Relaxed point defects in CdZnS2 (P-4m2)

Each is one defect in a periodic cell, named by the atoms that it adds and removes. Nearby atoms may have rearranged, and its site needn't be the most stable one. Unless it was free, the lattice is the bulk crystal's, which may come from another functional.

Li in place of one Zn atom (Cd12LiS24Zn11, charge +1), relaxed in r2SCAN:
48
Lattice="-3.9553 -7.9106 -5.7039 3.9553 -7.9106 5.7039 -7.9106 3.9553 5.7039" pbc="T T T"
Zn -1.936 -9.914 -2.76
Zn -6.438 -5.919 -2.498
Li -2.005 -5.938 -2.312
S -1.933 -11.918 -1.535
S -5.928 -7.897 -1.53
S -5.949 -3.934 -1.512
S -1.95 -8.055 -1.433
S -1.951 -3.808 -1.436
Cd -8.064 -3.974 -0.107
Cd -3.934 -11.829 -0.019
Cd -3.923 -3.947 0.037
Cd -7.929 -7.878 0.069
Cd -3.921 -7.918 0.06
Cd -0.016 -7.944 0.109
Cd -0.03 -3.933 0.121
S -8.833 -1.949 1.249
S -7.941 -5.851 1.548
S -3.967 -9.914 1.596
S -3.914 -5.908 1.58
S 0.016 -5.943 1.633
S -3.922 -1.956 1.612
S 0.014 -9.946 1.651
S 0.056 -1.925 1.652
Zn -5.927 -5.849 2.727
Zn -5.979 -9.906 2.78
Zn -2 -9.893 2.833
Zn 1.985 -9.872 2.92
Zn -1.96 -5.934 2.885
Zn -1.927 -1.965 2.857
Zn -5.489 -1.965 3.237
S -5.973 -11.955 3.928
S -5.981 -7.847 3.906
S -1.974 -7.94 4.147
S -5.975 -3.963 4.145
S -1.973 -3.941 4.136
S 2.02 -7.881 4.167
S -5.974 0.025 4.165
Cd -4.072 -7.865 5.513
Cd -7.807 -7.812 5.629
Cd -7.814 3.863 5.639
Cd 0.024 -7.949 5.674
Cd -3.948 -4.016 5.709
S -6.98 -9.88 6.952
S -4.026 -6.023 7.223
S -0.032 -5.957 7.222
S -3.996 -2.005 7.23
Zn -2.048 -6.023 8.42
Zn -5.914 -1.988 8.577

Li in place of one Zn atom (Cd12LiS24Zn11, charge +2, atomic moments summing to 0.7 μB), relaxed in r2SCAN:
48
Lattice="-3.9553 -7.9106 -5.7039 3.9553 -7.9106 5.7039 -7.9106 3.9553 5.7039" pbc="T T T"
Zn -1.935 -9.901 -2.763
Zn -6.434 -5.917 -2.496
Li -1.992 -5.921 -2.26
S -1.941 -11.912 -1.543
S -5.922 -7.893 -1.525
S -5.943 -3.933 -1.505
S -1.951 -8.063 -1.409
S -1.957 -3.784 -1.406
Cd -8.057 -3.987 -0.119
Cd -3.937 -11.823 -0.015
Cd -7.924 -7.878 0.07
Cd -3.93 -7.927 0.069
Cd -0.008 -7.942 0.112
Cd -3.932 -3.948 0.065
Cd -0.023 -3.923 0.128
S -8.867 -1.948 1.261
S -3.973 -9.917 1.612
S -3.916 -5.922 1.591
S 0.019 -5.939 1.637
S -7.934 -5.843 1.558
S -3.922 -1.952 1.626
S 0.012 -9.959 1.661
S 0.057 -1.903 1.662
Zn -5.923 -5.867 2.746
Zn -5.994 -9.935 2.773
Zn -2.008 -9.897 2.843
Zn 1.984 -9.872 2.928
Zn -1.959 -5.924 2.883
Zn -1.932 -1.958 2.867
Zn -5.476 -1.979 3.265
S -5.978 -11.965 3.94
S -5.985 -7.881 3.918
S -1.974 -7.936 4.142
S -1.965 -3.939 4.137
S 2.001 -7.874 4.164
S -5.968 -3.985 4.161
S -5.974 0.017 4.177
Cd -4.06 -7.843 5.501
Cd -7.829 -7.788 5.612
Cd -7.841 3.849 5.616
Cd 0.014 -7.944 5.69
Cd -3.936 -4.034 5.711
S -6.974 -9.876 6.974
S -4.023 -6.043 7.238
S -0.029 -5.945 7.229
S -3.997 -2.015 7.222
Zn -2.037 -6.038 8.433
Zn -5.908 -1.987 8.568

Li in place of one Zn atom (Cd24LiS48Zn23, charge -1), relaxed in r2SCAN:
96
Lattice="0 7.9106 11.4078 7.9106 -11.8659 0 7.9106 11.8659 0" pbc="T T T"
Cd 7.9 -7.937 0.024
Cd 7.907 -3.96 0.003
Cd 11.868 -3.96 0.004
Cd 3.961 0.026 0.028
Cd 15.813 0.025 0.027
Cd 3.967 3.929 0.026
Cd 7.912 7.913 0
S 7.852 -9.888 1.562
S 7.906 -5.923 1.581
S 3.951 -1.991 1.579
S 7.911 -1.97 1.573
S 11.865 -1.971 1.573
S 4.009 1.978 1.566
S 7.935 1.98 1.566
S 11.835 1.981 1.568
S 3.95 5.943 1.581
S 7.908 5.924 1.571
S 11.86 5.925 1.567
S 7.91 9.875 1.58
Zn 5.937 1.977 2.812
Zn 13.835 1.98 2.81
Zn 9.887 5.91 2.847
Zn 5.928 -5.938 2.852
Zn 9.883 -5.92 2.89
Zn 5.927 -1.97 2.851
Zn 9.888 -1.956 2.85
Li 1.973 1.972 2.864
Zn 9.883 1.977 2.85
Zn 5.925 5.929 2.852
Zn 5.937 9.894 2.854
Zn 9.886 9.873 2.891
S 5.934 -3.954 4.131
S 9.887 -3.911 4.135
S 1.977 -0.068 4.144
S 5.943 0.002 4.128
S 9.888 0.011 4.137
S 13.837 0.004 4.126
S 9.887 3.944 4.132
S 1.976 4.02 4.139
S 5.936 3.954 4.124
S 13.833 3.954 4.125
S 5.931 7.911 4.134
S 9.887 7.865 4.133
Cd 7.912 -3.954 5.712
Cd 3.931 -0.009 5.68
Cd 7.905 -0.005 5.709
Cd 11.875 -0.002 5.707
Cd 11.87 3.949 5.701
Cd 0.026 3.97 5.677
Cd 3.925 3.973 5.679
Cd 7.901 3.951 5.699
Cd 3.951 7.91 5.711
Cd 7.912 7.914 5.708
Cd 11.865 7.912 5.707
Cd 7.936 11.858 5.684
S 7.9 -5.93 7.29
S 7.913 -1.978 7.295
S 3.957 1.982 7.26
S 7.91 1.978 7.284
S 11.858 1.977 7.287
S 3.957 5.937 7.292
S 7.91 5.927 7.281
S 11.86 5.927 7.282
S 3.95 9.889 7.29
S 7.902 9.883 7.289
S 11.871 9.883 7.286
S 7.905 13.849 7.264
Zn 5.919 1.978 8.542
Zn 5.939 13.844 8.546
Zn 9.89 13.845 8.529
Zn 5.928 -1.981 8.563
Zn 9.89 -1.979 8.579
Zn 9.882 1.966 8.565
Zn 1.971 5.943 8.561
Zn 5.932 5.935 8.555
Zn 9.885 5.93 8.555
Zn 13.839 5.933 8.557
Zn 5.929 9.885 8.563
Zn 9.889 9.886 8.55
S 5.934 0.008 9.819
S 9.888 0.004 9.846
S 1.976 3.949 9.823
S 5.934 3.954 9.825
S 9.887 3.955 9.831
S 13.841 3.953 9.828
S 1.977 7.906 9.847
S 5.931 7.903 9.83
S 9.888 7.907 9.83
S 13.842 7.902 9.829
S 5.931 11.874 9.821
S 9.889 11.87 9.821
Cd 3.954 3.96 11.404
Cd 7.904 7.917 11.403
Cd 11.87 7.916 11.404
Cd 7.907 11.864 11.395
Cd 11.871 11.861 11.394

Li in place of one Zn atom (Cd24LiS48Zn23, atomic moments summing to 0.7 μB), relaxed in r2SCAN:
96
Lattice="0 7.9106 11.4078 7.9106 -11.8659 0 7.9106 11.8659 0" pbc="T T T"
Cd 7.9 -11.836 0.021
Cd 7.898 -7.942 0.016
Cd 7.907 -3.963 -0.001
Cd 3.957 0.028 0.023
Cd 3.965 3.925 0.018
S 7.852 -9.888 1.565
S 7.911 -5.93 1.577
S 3.951 -1.987 1.577
S 7.911 -1.974 1.571
S 11.866 -1.975 1.571
S 4.005 1.978 1.569
S 7.931 1.981 1.566
S 11.835 1.98 1.567
S 3.953 5.937 1.577
S 7.909 5.928 1.568
S 11.864 5.927 1.564
S 7.912 9.881 1.577
Zn 5.932 -5.94 2.848
Zn 5.927 -1.971 2.849
Zn 9.889 -1.958 2.846
Zn 5.935 1.978 2.814
Zn 9.881 1.978 2.848
Zn 13.833 1.977 2.809
Zn 5.927 5.929 2.85
Zn 9.889 5.914 2.841
Zn 9.888 -5.92 2.879
Li 1.98 1.988 2.852
Zn 5.938 9.894 2.851
Zn 9.887 9.878 2.883
S 5.935 -3.956 4.125
S 9.89 -3.917 4.129
S 1.976 -0.067 4.141
S 5.94 0.002 4.126
S 9.888 0.008 4.134
S 13.84 0.003 4.123
S 9.886 3.948 4.128
S 1.976 4.027 4.139
S 5.933 3.954 4.123
S 13.835 3.952 4.122
S 5.933 7.911 4.128
S 9.889 7.871 4.128
Cd 7.913 -3.958 5.704
Cd 3.927 -0.012 5.676
Cd 7.903 -0.008 5.704
Cd 11.876 -0.004 5.701
Cd 11.87 3.949 5.697
Cd 0.024 3.967 5.673
Cd 3.923 3.971 5.677
Cd 7.9 3.953 5.696
Cd 3.954 7.907 5.704
Cd 7.914 7.916 5.701
Cd 11.866 7.912 5.698
Cd 7.937 11.857 5.679
S 7.9 -5.931 7.287
S 7.913 -1.982 7.29
S 3.958 1.98 7.257
S 7.91 1.976 7.281
S 11.858 1.974 7.284
S 3.957 5.938 7.29
S 7.909 5.93 7.278
S 11.86 5.928 7.279
S 3.951 9.887 7.286
S 7.902 9.884 7.285
S 11.869 9.881 7.283
S 7.905 13.848 7.262
Zn 5.919 1.978 8.538
Zn 9.888 9.886 8.547
Zn 5.938 13.842 8.541
Zn 9.89 13.844 8.525
Zn 5.927 -1.983 8.557
Zn 9.891 -1.981 8.571
Zn 9.882 1.967 8.562
Zn 1.971 5.941 8.557
Zn 5.932 5.937 8.553
Zn 9.884 5.931 8.551
Zn 13.838 5.932 8.553
Zn 5.929 9.884 8.559
S 5.933 0.005 9.814
S 9.888 0 9.843
S 1.977 3.95 9.821
S 5.935 3.955 9.822
S 9.887 3.955 9.83
S 13.842 3.952 9.825
S 1.975 7.907 9.845
S 5.929 7.905 9.829
S 9.885 7.907 9.828
S 13.841 7.902 9.826
S 5.93 11.872 9.818
S 9.888 11.871 9.817
Cd 11.868 3.949 11.406
Cd 3.954 3.962 11.399
Cd 7.902 7.916 11.401
Cd 11.867 7.914 11.4
Cd 7.906 11.864 11.391
Cd 11.87 11.861 11.39
Cd 7.913 15.827 11.403

Cu in place of one Cd atom (Cd11CuS24Zn12, charge +1, atomic moments summing to 1.6 μB), relaxed in r2SCAN:
48
Lattice="-3.9553 -7.9106 -5.7039 3.9553 -7.9106 5.7039 -7.9106 3.9553 5.7039" pbc="T T T"
Zn -1.998 -9.847 -2.88
Zn -5.929 -5.97 -2.871
S -1.985 -11.84 -1.594
S -5.931 -7.918 -1.575
S -5.97 -3.987 -1.59
S -2.012 -3.979 -1.601
S -1.992 -7.913 -1.548
Cu -0.005 -15.813 -0.002
Cd -3.958 -11.853 0
Cd 0.002 -11.905 0.004
Cd -3.973 -7.936 0.036
Cd -7.979 -3.971 -0.02
Cd -3.987 -3.978 -0.001
Cd -0.019 -3.907 -0.017
S -0.009 -14.026 1.47
S -0.004 -1.791 1.455
S -3.973 -9.912 1.631
S 0.021 -9.907 1.6
S -7.921 -5.94 1.571
S -3.948 -5.945 1.591
S 0.039 -5.904 1.582
S -7.918 -1.991 1.556
S -3.963 -1.978 1.55
Zn -1.957 -5.92 2.84
Zn -9.901 -2.019 2.83
Zn -5.939 -1.986 2.844
Zn -1.975 -1.936 2.812
Zn -5.966 -9.899 2.883
Zn -1.973 -9.896 2.868
Zn -5.936 -5.939 2.852
S -5.923 -7.912 4.149
S -1.903 -7.902 4.122
S -5.937 -3.96 4.119
S -1.942 -3.919 4.079
S -5.947 0.002 4.12
S -6.139 -11.876 4.224
S 2.17 -7.903 4.22
Cd -3.91 -7.917 5.689
Cd 0.076 -7.896 5.712
Cd -7.901 -3.953 5.708
Cd -3.932 -3.942 5.656
Cd -3.97 -0.001 5.692
S -3.952 -5.919 7.25
S -0.019 -5.915 7.297
S -3.937 -1.984 7.268
Zn -5.889 -5.923 8.566
Zn -2.015 -5.919 8.564
Zn -5.884 -1.976 8.564

Cu in place of one Cd atom (Cd11CuS24Zn12, charge +3, atomic moments summing to 1.5 μB), relaxed in r2SCAN:
48
Lattice="-3.9553 -7.9106 -5.7039 3.9553 -7.9106 5.7039 -7.9106 3.9553 5.7039" pbc="T T T"
Zn -6.247 -6.036 -2.856
S -5.933 -4.058 -1.657
S -2.087 -11.64 -1.619
S -5.909 -7.934 -1.607
S -1.935 -7.925 -1.506
S -1.945 -4.07 -1.496
Cd -7.875 -7.937 -0.005
Cd -3.972 -7.884 0.018
Cu -11.607 -4.165 -0.011
Cd -7.904 -4.004 -0.048
Cd -4.03 -4.036 -0.002
S -0.769 -14.112 0.801
S -7.775 -1.991 1.505
S -3.897 -2.032 1.541
S 0.023 -1.822 1.498
S -0.009 -9.991 1.597
S -3.975 -9.866 1.615
S -7.864 -5.944 1.555
S -3.908 -5.95 1.615
S 0.089 -5.96 1.661
Zn -5.889 -5.942 2.847
Zn -9.843 -5.796 2.753
Zn -5.826 -2.016 2.846
Zn -1.936 -1.983 2.826
Zn -5.934 -9.899 2.869
Zn -2.015 -9.949 2.862
Zn -1.929 -5.919 2.874
Zn -9.278 -2.058 3.184
S -5.879 -7.926 4.139
S -1.865 -7.949 4.08
S -5.939 -3.975 4.122
S -1.992 -3.935 4.103
S -6.053 -11.885 4.202
S -5.929 -0.047 4.157
S 2.262 -7.148 4.911
Cd -7.943 -7.789 5.494
Cd -3.847 -7.887 5.641
Cd -3.966 -3.921 5.674
Cd -0.08 -3.882 5.712
Cd -0.118 -7.908 5.85
Cd -7.825 -3.988 5.789
Cd -7.821 0.012 5.818
S -3.993 -5.924 7.267
S -0.241 -5.856 7.299
S -3.94 -1.994 7.324
Zn -5.925 -6.526 8.225
Zn -2.112 -5.979 8.647
Zn -5.856 -1.703 8.569

Cu in place of one Cd atom (Cd11CuS24Zn12, atomic moments summing to 0.8 μB), relaxed in r2SCAN:
48
Lattice="-3.9553 -7.9106 -5.7039 3.9553 -7.9106 5.7039 -7.9106 3.9553 5.7039" pbc="T T T"
Cu -3.957 -7.911 -5.687
Zn -5.931 -5.952 -2.874
Zn -2.013 -5.971 -2.901
S -1.983 -11.844 -1.599
S -5.933 -7.914 -1.576
S -1.986 -7.906 -1.554
S -5.949 -3.972 -1.589
S -2.003 -3.974 -1.615
Cd -3.952 -11.859 -0.002
Cd -0.006 -11.92 0.009
Cd -3.97 -7.933 0.027
Cd -7.972 -3.972 -0.041
Cd -3.972 -3.965 -0.008
Cd -0.016 -3.892 -0.015
S -0.044 -14.027 1.476
S 0.036 -1.796 1.47
S -3.981 -9.91 1.622
S 0.025 -9.909 1.591
S -7.904 -5.935 1.567
S -3.951 -5.939 1.583
S 0.019 -5.897 1.564
S -7.914 -1.994 1.559
S -3.96 -1.973 1.553
Zn -9.892 -5.897 2.823
Zn -1.962 -5.926 2.841
Zn -5.937 -1.984 2.841
Zn -1.951 -1.93 2.789
Zn -5.967 -9.946 2.914
Zn -1.972 -9.891 2.858
Zn -5.937 -5.948 2.856
S -5.929 -7.925 4.147
S -1.937 -7.904 4.123
S -5.932 -3.963 4.123
S -1.944 -3.915 4.077
S -5.943 -0.005 4.125
S -6.095 -11.919 4.233
S 2.131 -7.87 4.233
Cd -3.927 -7.912 5.699
Cd 0.067 -7.891 5.689
Cd -7.903 -3.955 5.712
Cd -3.929 -3.942 5.669
Cd -3.965 -0.006 5.699
S -3.956 -5.918 7.26
S -0.016 -5.92 7.287
S -3.945 -1.985 7.279
Zn -5.897 -5.882 8.595
Zn -1.998 -5.918 8.57
Zn -5.913 -1.995 8.573

Cu in place of one Cd atom (Cd11CuS24Zn12, charge +2, atomic moments summing to 0.8 μB), relaxed in r2SCAN:
48
Lattice="-3.9553 -7.9106 -5.7039 3.9553 -7.9106 5.7039 -7.9106 3.9553 5.7039" pbc="T T T"
Zn -6.261 -6.032 -2.862
S -5.928 -4.058 -1.658
S -2.077 -11.616 -1.606
S -5.909 -7.931 -1.611
S -1.934 -7.907 -1.506
S -1.933 -4.058 -1.488
Cd -7.928 -4.032 -0.066
Cd -7.872 -7.943 0.001
Cd -3.973 -7.898 0.023
Cu -11.67 -4.129 0
Cd -4.028 -4.042 -0.002
S -0.814 -14.103 0.81
S -7.77 -2.005 1.497
S -3.886 -2.034 1.529
S 0.058 -1.822 1.5
S -0.007 -9.993 1.595
S -3.986 -9.877 1.616
S -3.904 -5.956 1.609
S -7.85 -5.949 1.553
S 0.088 -5.96 1.659
Zn -9.835 -5.791 2.746
Zn -5.89 -5.952 2.848
Zn -5.819 -2.016 2.838
Zn -1.908 -1.969 2.798
Zn -2.023 -9.956 2.86
Zn -5.948 -9.938 2.905
Zn -1.93 -5.918 2.871
Zn -9.258 -2.042 3.189
S -1.868 -7.953 4.078
S -5.874 -7.931 4.142
S -5.934 -3.979 4.12
S -1.987 -3.927 4.097
S -6.064 -11.906 4.213
S -5.922 -0.064 4.153
S 2.238 -7.108 4.886
Cd -7.936 -7.804 5.496
Cd -3.85 -7.897 5.646
Cd -3.963 -3.921 5.679
Cd -0.073 -3.893 5.715
Cd -0.109 -7.904 5.845
Cd -7.822 -3.986 5.784
Cd -7.797 0.028 5.827
S -3.992 -5.93 7.265
S -0.262 -5.868 7.298
S -3.944 -1.993 7.321
Zn -5.921 -6.52 8.226
Zn -5.855 -1.669 8.565
Zn -2.112 -5.974 8.677

Cu in place of one Cd atom (Cd23CuS48Zn24, charge -1), relaxed in r2SCAN:
96
Lattice="0 7.9106 11.4078 7.9106 -11.8659 0 7.9106 11.8659 0" pbc="T T T"
Cu 7.91 -11.862 -0.001
Cd 7.91 -8.017 0.029
Cd 11.875 -3.941 -0.001
Cd 3.941 3.944 -0.001
Cd 11.877 3.946 0.001
Cd 7.908 3.973 0.01
Cd 7.91 8.015 0.029
S 7.905 -10.054 1.475
S 7.912 10.056 1.468
S 7.907 -5.962 1.554
S 3.95 -1.966 1.574
S 7.909 -1.981 1.576
S 11.869 -1.968 1.577
S 3.947 1.967 1.572
S 7.906 1.983 1.584
S 11.864 1.968 1.574
S 3.954 5.935 1.572
S 11.86 5.937 1.571
S 7.907 5.968 1.567
Zn 5.935 -5.938 2.837
Zn 9.878 -5.94 2.838
Zn 5.921 -1.976 2.846
Zn 9.896 -1.977 2.849
Zn 1.913 1.955 2.786
Zn 5.912 1.98 2.85
Zn 13.898 1.955 2.791
Zn 5.998 9.915 2.785
Zn 9.825 9.913 2.788
Zn 9.896 1.977 2.853
Zn 5.934 5.949 2.851
Zn 9.881 5.949 2.851
S 5.932 -3.959 4.122
S 9.886 -3.961 4.123
S 1.979 0 4.124
S 5.932 0.002 4.13
S 9.884 -0.001 4.134
S 13.84 -0.002 4.127
S 1.963 3.938 4.101
S 13.853 3.941 4.102
S 5.922 3.965 4.133
S 9.894 3.965 4.132
S 5.941 7.935 4.111
S 9.88 7.935 4.111
Cd 7.909 -7.904 5.699
Cd 7.908 -3.955 5.711
Cd 3.947 -0.015 5.709
Cd 7.907 -0.013 5.715
Cd 11.872 -0.017 5.71
Cd 3.924 3.966 5.703
Cd 7.908 3.962 5.703
Cd 11.892 3.967 5.704
Cd 3.967 7.918 5.696
Cd 7.911 7.918 5.696
Cd 11.854 7.919 5.698
Cd 7.911 11.864 5.692
S 7.909 -5.933 7.281
S 7.907 -1.985 7.289
S 3.952 1.979 7.278
S 7.908 1.984 7.28
S 11.865 1.979 7.278
S 3.93 5.946 7.288
S 7.909 5.943 7.284
S 11.887 5.947 7.29
S 3.933 9.875 7.3
S 7.911 9.889 7.287
S 11.882 9.878 7.301
S 7.909 13.84 7.279
Zn 5.95 -2.041 8.62
Zn 9.864 -2.047 8.619
Zn 5.93 1.971 8.562
Zn 9.888 1.97 8.563
Zn 5.916 5.944 8.552
Zn 9.902 5.944 8.554
Zn 1.95 5.999 8.615
Zn 13.868 5.999 8.615
Zn 5.922 9.884 8.554
Zn 9.898 9.883 8.56
Zn 5.933 13.852 8.564
Zn 9.886 13.852 8.564
S 5.939 -0.004 9.832
S 9.878 -0.007 9.83
S 1.965 3.962 9.83
S 5.928 3.96 9.826
S 9.889 3.959 9.827
S 13.851 3.962 9.832
S 5.911 7.912 9.847
S 9.912 7.912 9.848
S 5.932 11.866 9.833
S 9.887 11.866 9.835
S 1.809 7.909 9.941
S 14.009 7.911 9.937
Cd 7.907 3.943 11.406
Cd 3.939 3.97 11.404
Cd 3.858 7.91 11.371
Cd 7.912 7.914 11.402
Cd 11.965 7.91 11.374

Tl in place of one Cd atom (Cd11S24TlZn12, charge +1), relaxed in r2SCAN:
48
Lattice="-3.9553 -7.9106 -5.7039 3.9553 -7.9106 5.7039 -7.9106 3.9553 5.7039" pbc="T T T"
Zn -5.974 -5.944 -2.837
S -1.992 -11.851 -1.583
S -5.926 -7.916 -1.584
S -1.981 -7.909 -1.576
S -5.927 -3.961 -1.596
S -1.99 -3.97 -1.588
Cd -3.957 -7.913 0.006
Cd -7.855 -3.96 0.023
Cd -3.963 -3.97 -0.001
S -0.003 -13.819 1.573
S -3.96 -9.892 1.585
S -0.001 -9.881 1.588
S -7.897 -5.944 1.569
S -3.954 -5.938 1.574
S 0.004 -5.939 1.586
S -7.902 -1.971 1.564
S -3.96 -1.987 1.566
S 0.007 -2.005 1.572
Zn -5.936 -9.842 2.83
Zn -1.984 -5.934 2.844
Zn -5.932 -1.991 2.847
Zn -1.985 -9.879 2.856
Zn -9.838 -5.918 2.862
Zn -5.923 -5.925 2.851
Zn -9.845 -1.992 2.859
Zn -2.017 -1.978 2.865
S -5.903 -11.867 4.123
S -5.929 -7.901 4.13
S -1.974 -7.905 4.121
S 1.95 -7.908 4.123
S -5.936 -3.956 4.124
S -1.973 -3.953 4.111
S -5.925 -0.013 4.127
Cd -7.912 -7.857 5.673
Cd -3.949 -7.903 5.696
Cd -0.05 -7.908 5.733
Cd -7.905 -3.954 5.699
Cd -3.954 -3.954 5.685
Cd -0.016 -3.942 5.7
Cd -7.911 -0.054 5.67
Cd -3.947 -0.009 5.698
S -3.956 -5.925 7.275
S -0.016 -5.917 7.282
S -3.95 -1.986 7.277
Zn -5.926 -5.971 8.528
Zn -1.995 -5.976 8.541
Zn -5.92 -1.935 8.527
Tl -3.952 -3.959 11.4

Tl in place of one Cd atom (Cd11S24TlZn12, atomic moments summing to 0.7 μB), loosely relaxed in r2SCAN:
48
Lattice="-3.9553 -7.9106 -5.7039 3.9553 -7.9106 5.7039 -7.9106 3.9553 5.7039" pbc="T T T"
Zn -1.956 -9.903 -2.805
Zn -5.948 -5.904 -2.82
S -1.962 -11.905 -1.573
S -5.94 -7.9 -1.575
S -1.962 -7.902 -1.575
S -5.935 -3.925 -1.552
S -1.96 -3.924 -1.553
Cd -7.913 -7.902 0.001
Cd -3.947 -7.887 -0.022
Cd -7.911 -3.944 0.02
Cd -3.948 -3.945 0.004
S -3.937 -9.876 1.53
S -0.014 -9.904 1.543
S -0.033 -5.92 1.548
S -7.923 -5.929 1.583
S -3.961 -5.926 1.575
S -7.911 -1.965 1.584
S -3.949 -1.975 1.59
S 0.015 -13.738 1.694
S 0.005 -2.063 1.692
Zn -5.914 -9.881 2.794
Zn -1.98 -9.888 2.834
Zn -5.938 -5.926 2.846
Zn 1.946 -5.926 2.806
Zn -5.932 -1.98 2.85
Zn -1.987 -5.935 2.851
Zn -9.853 -1.951 2.9
Zn -1.995 -1.99 2.896
S -5.813 -11.877 4.008
S 1.871 -7.921 4.013
S -5.936 -7.921 4.099
S -1.997 -7.919 4.113
S -5.937 -3.956 4.123
S -5.928 0.002 4.123
S -1.999 -3.976 4.154
Cd -7.897 -7.932 5.686
Cd -3.968 -7.919 5.683
Cd -0.012 -7.937 5.685
Cd -7.905 -3.954 5.709
Cd -3.975 -3.968 5.718
Cd 0.005 -3.968 5.693
Cd -7.893 0.028 5.704
S -3.955 -5.954 7.275
S 0.034 -5.96 7.252
S -3.964 -1.976 7.271
Zn -5.951 -5.961 8.511
Zn -1.951 -5.967 8.509
Tl -3.957 -3.952 11.397

Tl in place of one Cd atom (Cd23S48TlZn24, charge -1), relaxed in r2SCAN:
96
Lattice="0 7.9106 11.4078 7.9106 -11.8659 0 7.9106 11.8659 0" pbc="T T T"
Cd 7.917 -7.918 0.008
Cd 3.948 -3.947 0.005
Cd 7.915 -3.942 0.01
Cd 11.884 -3.95 0.01
Tl 0.011 0.016 0.004
Cd 7.917 7.93 0.022
S 7.922 1.965 1.548
S 7.908 -5.904 1.58
S 3.951 -1.975 1.591
S 7.91 -1.972 1.59
S 11.872 -1.976 1.593
S 3.961 1.972 1.577
S 11.878 1.967 1.567
S 3.947 5.924 1.571
S 7.907 5.897 1.559
S 11.867 5.924 1.566
S 7.921 -9.631 1.802
S 7.911 9.652 1.806
Zn 5.933 -5.927 2.848
Zn 5.958 1.963 2.819
Zn 9.89 1.959 2.82
Zn 5.935 5.925 2.834
Zn 9.879 5.919 2.835
Zn 9.878 -5.92 2.858
Zn 5.93 -1.976 2.86
Zn 9.889 -1.975 2.859
Zn 2.009 2.035 2.904
Zn 13.829 2.033 2.89
Zn 5.915 9.834 2.921
Zn 9.908 9.837 2.919
S 5.936 -3.949 4.131
S 9.883 -3.944 4.137
S 1.98 0.011 4.115
S 5.947 0.009 4.121
S 9.891 0.008 4.12
S 13.856 0.013 4.111
S 5.967 3.931 4.093
S 9.861 3.928 4.092
S 2.033 4.009 4.185
S 13.797 4.004 4.182
S 5.882 7.843 4.184
S 9.933 7.842 4.177
Cd 7.913 -7.919 5.683
Cd 7.905 -3.968 5.716
Cd 3.952 0.041 5.669
Cd 7.919 0.011 5.699
Cd 11.889 0.048 5.667
Cd 4.032 3.924 5.699
Cd 11.799 3.93 5.694
Cd 7.915 3.952 5.703
Cd 7.909 7.893 5.683
Cd 11.899 7.879 5.748
Cd 7.919 11.864 5.692
Cd 3.916 7.88 5.758
S 4 9.935 7.21
S 11.825 9.932 7.212
S 7.91 -5.956 7.276
S 7.909 -1.966 7.258
S 3.963 1.97 7.3
S 7.907 1.981 7.29
S 11.859 1.979 7.297
S 4.014 5.872 7.265
S 7.913 5.922 7.283
S 11.817 5.874 7.262
S 7.913 9.877 7.257
S 7.909 13.839 7.279
Zn 5.891 -1.961 8.483
Zn 9.93 -1.958 8.478
Zn 2.014 5.906 8.505
Zn 13.81 5.903 8.509
Zn 5.936 9.878 8.529
Zn 9.887 9.876 8.531
Zn 5.933 1.973 8.578
Zn 9.884 1.977 8.569
Zn 5.953 5.942 8.572
Zn 9.877 5.931 8.568
Zn 5.935 13.844 8.565
Zn 9.883 13.843 8.563
S 2.222 7.914 9.588
S 13.618 7.91 9.598
S 5.946 -0.016 9.825
S 9.884 -0.011 9.818
S 1.973 3.954 9.83
S 5.937 3.955 9.846
S 9.895 3.953 9.847
S 13.856 3.952 9.837
S 5.953 7.919 9.831
S 9.873 7.911 9.825
S 5.926 11.853 9.821
S 9.897 11.853 9.819
Cd 3.933 7.905 11.394
Cd 7.914 7.894 11.396
Cd 11.894 7.899 11.389
Cd 3.946 11.853 11.401
Cd 7.913 11.853 11.381
Cd 11.879 11.85 11.397

As in place of one S atom (AsCd12S23Zn12, charge +1), relaxed in r2SCAN:
48
Lattice="-3.9553 -7.9106 -5.7039 3.9553 -7.9106 5.7039 -7.9106 3.9553 5.7039" pbc="T T T"
S -3.964 -8.954 -3.981
As -3.969 -6.532 -3.905
Zn -1.978 -9.668 -2.73
Zn -6.064 -6.001 -2.732
S -2.046 -11.815 -1.677
S -5.944 -3.975 -1.56
S -2.047 -3.981 -1.626
S -6.076 -7.871 -1.335
S -1.855 -7.847 -1.32
Cd -3.97 -7.854 0.045
Cd -3.981 -3.966 0.03
Cd -7.902 -3.943 0.041
Cd -8.042 -7.88 0.205
S -0.009 -10.193 1.533
S -3.909 -9.887 1.527
S -0.043 -5.917 1.55
S -3.997 -5.902 1.635
S -7.827 -1.965 1.61
S -3.901 -1.964 1.576
S -7.966 -5.859 1.673
Zn -5.847 -9.87 2.789
Zn -1.978 -9.94 2.835
Zn -5.964 -5.921 2.912
Zn -2.016 -5.897 2.859
Zn -9.759 -2.079 2.909
Zn -5.849 -1.99 2.862
Zn -2.005 -1.768 2.93
S 1.8 -7.948 3.931
S -5.791 -11.885 4.006
S -1.911 -3.857 4.041
S -5.926 -7.949 4.132
S -1.969 -7.927 4.063
S -5.881 0.029 4.12
S -5.903 -3.945 4.177
Cd -7.93 -0.349 5.406
Cd -7.973 -8.181 5.574
Cd -3.921 -7.944 5.675
Cd -0.028 -7.931 5.687
Cd -0.001 -3.962 5.692
Cd -3.861 -3.924 5.659
Cd -7.768 -4.123 5.878
S -0.003 -5.953 7.24
S -3.944 -5.937 7.216
S -3.946 -2.022 7.333
Zn -5.921 -6.013 8.443
Zn -1.98 -5.953 8.47
Zn -5.98 -1.935 8.484
Cd -3.995 -3.69 10.807
